Relaxed surfaces of SnCa3S4 (Pm-3m)

Miller indices refer to the conventional cell with roughly a = 5.7 Å. A slab's termination, or an adsorbate's site, needn't be the most stable one. Unless it was free, the lattice is the bulk crystal's, which may come from another functional.

A (100) slab (9 Ca, 12 S and 3 Sn atoms), relaxed in r2SCAN with the first 8 atoms held:
24
Lattice="5.727 0 0 0 5.727 0 0 0 29.3375" pbc="T T F"
Sn 0 0 13.237
S 2.863 0 13.237
S 0 2.863 13.237
Ca 2.863 2.863 13.237
S 0 0 16.1
Ca 2.863 0 16.1
Ca 0 2.863 16.1
S 2.863 2.863 16.1
Sn 0 0 7.508
S 2.863 0 7.586
S 0 2.863 7.586
Ca 2.863 2.863 7.616
S 0 0 10.234
Ca 2.863 0 10.337
Ca 0 2.863 10.337
S 2.863 2.863 10.431
Sn 0 0 19.027
S 2.863 0 18.977
S 0 2.863 18.977
Ca 2.863 2.863 18.964
Ca 2.863 0 21.746
Ca 0 2.863 21.746
S 2.863 2.863 21.825
S 0 0 21.922

A (110) slab (9 Ca, 12 S and 3 Sn atoms), relaxed in r2SCAN:
24
Lattice="5.727 0 0 0 8.0992 0 0 0 27.1688" pbc="T T F"
S 0 6.176 7.547
Ca 2.863 6.149 7.784
Sn 0 4.177 9.281
S 2.863 4.15 9.531
S 2.863 0.007 9.601
Ca 0 8.027 9.645
S 0 5.806 11.339
Ca 2.863 2.058 11.499
Ca 2.863 6.062 11.58
S 0 1.894 11.674
Sn 0 0.085 13.584
S 2.863 0.051 13.584
Ca 0 4.001 13.584
S 2.863 4.046 13.584
S 0 1.894 15.495
Ca 2.863 6.062 15.589
Ca 2.863 2.058 15.67
S 0 5.806 15.83
Ca 0 8.027 17.524
S 2.863 0.007 17.568
S 2.863 4.15 17.638
Sn 0 4.177 17.888
Ca 2.863 6.149 19.384
S 0 6.176 19.621

A (310) slab (18 Ca, 24 S and 6 Sn atoms), relaxed in r2SCAN with the first 20 atoms held:
48
Lattice="5.727 0 0 0 18.1103 0 0 0 27.6972" pbc="T T F"
S 0 4.528 12.038
Ca 2.863 4.528 12.038
S 0 13.583 12.038
Ca 2.863 13.583 12.038
Sn 0 1.811 12.943
S 2.863 1.811 12.943
Ca 0 10.866 12.943
S 2.863 10.866 12.943
S 0 8.15 13.849
Ca 2.863 8.15 13.849
S 0 17.205 13.849
Ca 2.863 17.205 13.849
Ca 0 5.433 14.754
S 2.863 5.433 14.754
Sn 0 14.488 14.754
S 2.863 14.488 14.754
S 0 2.717 15.66
Ca 2.863 2.717 15.66
S 0 11.772 15.66
Ca 2.863 11.772 15.66
Sn 0 17.948 7.651
S 2.863 17.893 7.694
S 0 15.441 8.44
Ca 2.863 15.334 8.499
Sn 0 12.59 9.457
S 2.863 12.621 9.45
S 0 0.82 10.139
Ca 2.863 0.684 10.176
S 0 10.009 10.3
Ca 2.863 9.963 10.319
Ca 0 16.297 11.089
S 2.863 7.236 11.244
S 2.863 16.239 11.222
Sn 0 7.215 11.252
Ca 0 18.105 16.446
S 2.863 0.033 16.574
Sn 0 9.098 16.624
S 2.863 9.117 16.564
Ca 2.863 15.414 17.355
S 0 6.326 17.513
Ca 2.863 6.538 17.478
S 0 15.458 17.501
Ca 0 12.752 18.242
S 2.863 12.751 18.352
Ca 2.863 10.063 19.19
S 0 10.125 19.301
Ca 0 7.477 19.957
S 2.863 7.433 20.101

A (210) slab (12 Ca, 16 S and 4 Sn atoms), relaxed in r2SCAN with the first 16 atoms held:
32
Lattice="5.727 0 0 0 12.8059 0 0 0 26.5453" pbc="T T F"
S 0 5.122 11.352
Ca 2.863 5.122 11.352
Ca 0 11.525 11.352
S 2.863 11.525 11.352
Sn 0 2.561 12.632
S 2.863 2.561 12.632
S 0 8.964 12.632
Ca 2.863 8.964 12.632
S 0 0 13.913
Ca 2.863 0 13.913
Ca 0 6.403 13.913
S 2.863 6.403 13.913
S 0 3.842 15.194
Ca 2.863 3.842 15.194
Sn 0 10.245 15.194
S 2.863 10.245 15.194
S 2.863 12.627 7.684
Sn 0 12.659 7.673
S 0 10.277 8.83
Ca 2.863 10.214 8.853
Ca 2.863 1.091 10.007
S 0 1.185 9.982
Sn 0 7.652 10.19
S 2.863 7.657 10.2
Ca 0 1.288 16.341
S 2.863 1.327 16.461
S 0 7.653 16.508
Ca 2.863 7.843 16.466
Ca 2.863 11.569 17.65
S 0 11.654 17.751
Ca 0 9.137 18.771
S 2.863 9.099 18.932
